Relaxed structures: amorphous Co55B28Fe11W6

A learned potential made each cell by melting and quenching, and DFT then relaxed it at 0 K.

A cell of the glass, with its volume free (B28Co54Fe11W6), relaxed in r2SCAN:
99
Lattice="9.8452 0 0 0 9.8452 0 0 0 9.8452" pbc="T T T"
Co 8.343 2.166 0.228
W 0.208 4.103 0.226
Fe 7.475 9.612 0.243
B 2.275 4.801 0.389
Co 8.596 5.904 0.379
Fe 0.71 8.768 0.351
Co 3.317 9.202 0.449
B 0.408 1.854 0.899
B 5.398 5.253 1.082
Co 6.336 1.67 1.38
Co 4.409 7.095 1.367
Co 5.488 9.203 1.409
Co 2.163 2.928 1.541
Co 1.046 6.292 1.478
Co 4.617 3.453 1.552
W 7.229 4.064 1.582
Co 6.829 6.791 1.56
Co 8.974 7.837 1.662
B 2.194 8.214 1.899
Co 1.675 0.529 2.039
W 8.849 0.535 2.22
Co 3.94 1.258 2.248
Co 3.172 5.207 2.153
B 7.276 8.763 2.417
Co 9.433 3.06 2.486
Co 8.867 5.496 2.752
Co 5.383 5.16 3.171
Co 3.716 8.927 3.199
B 7.63 1.997 3.343
B 1.529 2.311 3.375
Co 1.269 4.565 3.449
B 0.294 6.768 3.367
Co 6.227 0.337 3.504
Fe 5.608 2.65 3.487
B 4.162 6.647 3.523
Co 2.279 6.988 3.537
Co 5.832 7.699 3.456
Co 0.71 8.711 3.453
B 7.147 5.998 3.615
Co 3.416 3.228 3.778
B 0.687 0.752 3.88
Co 8.325 7.679 3.936
Co 7.451 3.979 4.134
B 4.374 0.849 4.17
B 9.362 4.351 4.363
Co 8.502 0.194 4.679
Fe 9.658 2.341 4.767
Co 2.495 1.193 4.883
B 1.781 3.157 4.992
Fe 3.017 5.269 5.094
Co 8.484 5.822 5.431
Co 6.141 6.085 5.408
Co 4.334 7.462 5.38
Fe 6.639 8.7 5.393
B 4.433 2.008 5.502
Co 5.172 3.944 5.487
Fe 0.793 6.853 5.487
Co 2.48 8.701 5.494
W 6.988 1.978 5.614
B 8.515 3.799 5.934
Co 4.719 0.01 6.017
Co 0.704 4.416 6.006
Co 0.597 9.744 5.97
Co 8.74 8.161 6.382
B 8.895 1.133 6.519
Co 3.13 3.291 6.504
B 2.662 6.886 6.474
Co 1.002 2.046 6.912
B 7.423 6.512 7.022
Fe 6.792 4.4 7.099
Co 4.322 5.758 7.201
Co 3.014 0.835 7.426
Co 5.27 2.05 7.375
Co 5.907 7.768 7.436
Co 7.229 0.216 7.468
Co 0.946 7.788 7.738
Co 3.475 8.204 7.715
Co 8.471 2.726 7.767
Co 9.081 5.379 7.821
Fe 1.928 5.463 7.836
B 0.533 3.715 7.883
B 4.499 3.805 8.04
Co 9.581 0.229 8.272
B 1.976 9.273 8.549
Co 5.193 9.661 8.668
Co 2.363 3.282 8.814
W 8.277 7.787 8.757
B 0.336 2.203 8.885
B 4.594 7.058 8.976
B 6.532 1.419 9.078
Fe 6.424 5.906 9.067
B 7.89 4.255 9.174
Co 6.109 3.384 9.317
B 0.383 6.58 9.284
Co 4.062 5.071 9.525
Co 1.81 1.098 9.559
B 6.06 7.97 9.645
W 4.166 1.847 9.668
Fe 2.505 7.048 9.673

A cell of the glass, with its volume free (B28Co56Fe11W6), relaxed in r2SCAN:
101
Lattice="9.9282 0 0 0 9.9282 0 0 0 9.9282" pbc="T T T"
Co 0.465 5.519 0.019
Fe 6.788 3.671 0.22
Co 2.204 9.178 0.23
Co 8.91 0.368 0.273
Co 4.997 1.999 0.422
B 0.312 8.704 0.381
W 6.657 9.67 0.486
B 8.566 4.604 0.703
Co 2.914 5.928 0.667
Co 2.005 3.664 0.818
B 3.398 0.723 1.048
B 7.61 1.842 0.993
Co 6.933 7.406 1.345
B 8.651 8.478 1.279
Fe 1.227 1.416 1.447
B 0.091 4.134 1.509
Co 4.508 4.134 1.517
Co 4.424 8.035 1.471
B 1.253 5.346 1.88
Co 9.067 6.185 1.942
Fe 1.625 7.466 1.927
Fe 6.797 5.131 2.215
B 4.638 6.119 2.201
Co 0.239 9.43 2.201
Co 5.079 0.459 2.348
Co 3.318 2.228 2.434
Co 6.091 2.655 2.397
Co 8.462 3.258 2.393
Co 7.879 0.602 2.635
B 6.507 8.879 2.729
Fe 2.748 9.473 2.702
Co 2.862 4.867 2.98
Co 0.97 3.339 3.123
Co 8.393 8.112 3.332
Co 6.084 7.042 3.69
Co 3.361 7.21 3.739
Co 0.861 6.011 3.806
Co 1.247 1.118 3.885
Co 4.954 4.801 3.928
B 3.546 0.931 4.019
B 6.94 1.585 4.069
B 9.317 9.91 4.054
Co 8.35 5.705 4.24
Co 4.928 9.015 4.204
Co 6.988 3.638 4.333
Co 0.846 8.501 4.266
Co 5.1 2.031 4.432
B 9.603 4.163 4.442
Fe 8.893 2.033 4.538
Fe 2.972 3.029 4.677
B 1.503 4.413 4.691
Co 7.353 9.69 4.946
B 7.616 7.455 5.087
B 9.677 7.042 5.161
Co 2.729 9.469 5.173
B 4.775 6.535 5.263
B 1.791 7.089 5.343
Co 2.997 5.515 5.418
B 9.019 8.637 5.533
B 2.011 1.327 5.827
Co 0.754 2.921 5.779
Co 6.504 5.523 5.767
B 3.82 1.359 5.859
Co 0.217 0.405 6.006
Fe 4.832 3.751 6.15
Co 8.373 4.016 6.118
Co 5.288 0.131 6.26
Fe 6.862 1.995 6.324
Fe 0.509 5.386 6.282
Co 6.076 7.806 6.299
Co 3.472 7.729 6.414
Co 8.4 6.805 6.881
W 0.795 8.11 7.038
Co 2.899 2.571 7.096
B 2.917 4.519 7.061
Co 9.064 2.07 7.411
Co 4.608 5.908 7.388
Fe 2.866 0.062 7.519
B 1.153 1.757 7.545
W 8.068 9.601 7.506
B 6.621 6.18 7.735
B 4.689 8.762 7.652
Co 6.418 4.09 7.873
Co 4.921 1.839 7.979
Co 2.159 6.045 8.122
B 5.995 0.063 8.194
Co 1.195 3.776 8.201
Co 8.852 4.495 8.236
B 0.025 6.356 8.205
Co 0.578 0.164 8.564
Co 6.113 7.94 8.747
Co 7.177 1.699 8.845
W 3.843 3.939 9.003
Co 3.539 7.648 8.973
Co 8.907 7.978 9.156
Co 2.493 1.693 9.357
B 1.142 7.417 9.351
Co 4.387 9.807 9.434
Co 7.739 5.997 9.478
W 9.53 2.693 9.822
W 5.324 5.933 9.873

A cell of the glass, with its volume free (B28Co54Fe11W6), relaxed in r2SCAN:
99
Lattice="9.8415 0 0 0 9.8415 0 0 0 9.8415" pbc="T T T"
W 2.284 4.566 0.013
B 0.733 9.054 0.018
B 5.529 1.579 0.215
Co 6.19 5.498 0.17
W 3.882 6.84 0.382
Co 2.001 0.703 0.576
Co 6.617 7.944 0.748
Co 0.291 2.521 0.936
Fe 8.243 4.005 0.908
Co 4.849 3.767 1.2
Co 0.227 5.35 1.159
Fe 8.993 0.322 1.313
B 7.78 6.077 1.327
Co 9.135 7.614 1.33
B 6.129 0.091 1.35
Co 7.015 2.112 1.463
B 1.955 6.332 1.593
Co 3.915 9.01 1.575
Co 2.643 2.743 1.827
Co 1.617 8.462 1.808
B 3.489 5.231 1.924
Co 4.782 1.387 2.214
Co 5.345 6.342 2.32
B 2.893 0.746 2.357
B 7.599 8.733 2.355
Co 6.758 4.583 2.462
B 0.755 3.248 2.622
Co 0.993 0.992 2.927
Co 8.754 2.29 3.029
Co 5.654 8.604 3.001
Co 1.922 4.771 3.067
Co 3.185 7.02 3.135
Co 9.09 4.601 3.211
Co 7.703 6.895 3.242
Co 7.118 0.634 3.291
Fe 0.583 6.814 3.316
Co 9.334 8.974 3.432
Co 4.375 4.568 3.736
Fe 6.127 2.788 3.793
B 1.492 8.718 3.772
Co 3.475 9.348 3.948
Co 3.182 1.967 4.073
B 5.007 1.039 4.338
Co 0.987 2.797 4.561
Co 6.822 4.993 4.713
B 8.727 5.841 4.677
B 2.57 5.855 4.661
Co 5.483 7.076 4.832
Co 9.017 0.861 4.975
Fe 7.35 8.758 4.958
B 5.295 9.24 4.96
Co 0.691 5.272 5.093
Co 1.494 0.274 5.27
B 7.407 6.746 5.408
W 8.577 3.243 5.457
Fe 2.065 7.736 5.47
Co 2.774 4.089 5.562
Fe 9.466 7.661 5.624
Co 6.633 1.194 5.683
Co 4.707 2.728 5.723
B 4.994 4.721 5.698
B 4.077 8.236 5.84
B 2.432 2 6.065
Co 3.893 0.466 6.194
Co 3.779 6.231 6.3
B 0.685 3.902 6.495
B 6.097 5.849 6.558
Fe 6.624 3.702 6.723
Co 8.652 5.372 6.717
Co 0.415 1.765 6.802
Co 5.797 9.02 6.929
Co 8.359 9.611 7.009
Co 7.508 7.31 7.309
B 3.726 2.221 7.362
Co 1.335 5.752 7.363
Co 0.783 8.7 7.483
Co 7.967 1.958 7.619
Co 2.14 3.278 7.725
Co 3.157 8.125 7.725
Co 5.533 1.591 7.82
B 9.554 6.946 7.751
Fe 2.299 0.678 7.986
W 4.521 4.389 7.998
B 6.834 5.335 8.114
Co 5.288 6.938 8.228
B 3.097 6.114 8.252
W 9.576 3.762 8.541
B 6.65 8.486 8.641
Co 9.757 0.866 8.909
Fe 8.763 8.45 9.057
Fe 6.614 3.253 9.159
Co 8.496 5.953 9.178
W 4.68 9.489 9.202
B 1.573 2.339 9.334
Co 7.198 0.471 9.383
Co 3.719 2.275 9.459
Co 1.228 7.08 9.465
B 2.512 8.752 9.631
B 8.393 2.137 9.714

A cell of the glass, with its volume free (B28Co56Fe11W6), relaxed in r2SCAN:
101
Lattice="9.9148 0 0 0 9.9148 0 0 0 9.9148" pbc="T T T"
Co 4.078 3.661 0.135
W 9.389 2.772 0.187
B 2.27 4.636 0.228
B 7.399 1.71 0.515
Co 6.569 3.699 0.465
B 9.496 6.742 0.529
Co 4.343 8.527 0.519
Co 8.221 5.238 0.691
B 2.021 8.815 0.711
Co 6.743 9.524 0.842
Fe 3.343 0.911 0.937
Co 5.013 6.003 0.941
Co 1.936 2.779 1.012
Co 7.085 7.191 1.248
Co 9.116 8.581 1.27
Co 0.913 0.513 1.464
W 0.486 4.777 1.81
Co 1.281 7.164 1.78
B 3.538 7.161 1.84
B 4.916 9.892 1.831
B 5.154 4.157 1.886
Co 5.938 1.74 1.953
Fe 3.065 5.049 2.188
B 6.679 5.207 2.211
W 8.527 0.888 2.302
B 0.258 2.452 2.337
Co 3.831 2.714 2.482
Fe 8.061 3.486 2.494
Co 2.893 9.057 2.484
Co 8.908 6.477 2.685
Co 5.258 8.054 2.775
B 6.323 9.903 2.863
B 6.848 6.657 3.273
Co 1.588 3.571 3.52
Co 4.993 5.626 3.491
Fe 7.753 8.576 3.476
W 0.431 8.732 3.537
W 1.963 1.253 3.569
Co 5.849 3.343 3.679
Co 2.837 6.996 3.734
B 0.773 6.421 3.788
Co 4.528 0.499 3.876
Co 9.452 2.118 4.344
Co 7.02 1.042 4.432
Fe 9.6 4.592 4.477
Co 7.234 5.062 4.518
B 6.064 9.088 4.491
B 8.841 0.123 4.62
B 7.724 3.057 4.566
B 4.436 8.229 4.556
W 3.659 3.138 4.866
Fe 2.639 9.019 4.934
Co 8.748 6.917 4.972
Co 2.009 5.278 5.13
Co 6.066 7.163 5.139
Co 0.727 0.396 5.665
B 4.991 1.459 5.715
Co 0.995 7.467 5.689
Co 5.065 4.885 5.9
Co 3.043 1.041 5.966
Co 6.333 2.86 6.03
Co 1.308 3.045 6.033
Fe 3.68 6.893 6.042
Co 7.669 8.755 6.096
Co 5.052 9.35 6.207
Co 8.621 3.484 6.391
Fe 8.248 1.086 6.493
B 3.032 4.498 6.711
Co 9.908 5.507 6.812
Co 7.49 6.068 6.816
B 9.158 7.403 7.045
B 5.499 6.353 7.163
Co 2.261 8.798 7.207
B 5.786 1.402 7.309
Co 4.111 2.748 7.423
B 6.407 7.843 7.473
Co 9.745 9.28 7.496
B 2.181 1.696 7.572
Co 2.032 6.343 7.6
Co 0.128 1.816 7.799
B 0.147 3.801 7.922
Co 6.027 4.016 8.035
Fe 3.927 0.313 8.208
Co 4.495 7.79 8.177
Co 4.083 5.284 8.284
Co 6.454 9.714 8.252
Co 7.468 2.188 8.383
Co 2.048 3.61 8.408
Co 8.251 4.476 8.46
B 9.058 6.371 8.551
Co 8.09 8.013 8.87
Co 6.442 6.106 9.016
Co 1.554 0.466 9.111
B 3.077 2.061 9.148
B 2.805 8.611 9.104
Co 0.78 7.9 9.24
Co 0.553 5.259 9.318
Co 8.865 0.345 9.459
Fe 5.382 1.695 9.499
B 6.079 8.063 9.468
Fe 2.801 6.576 9.86
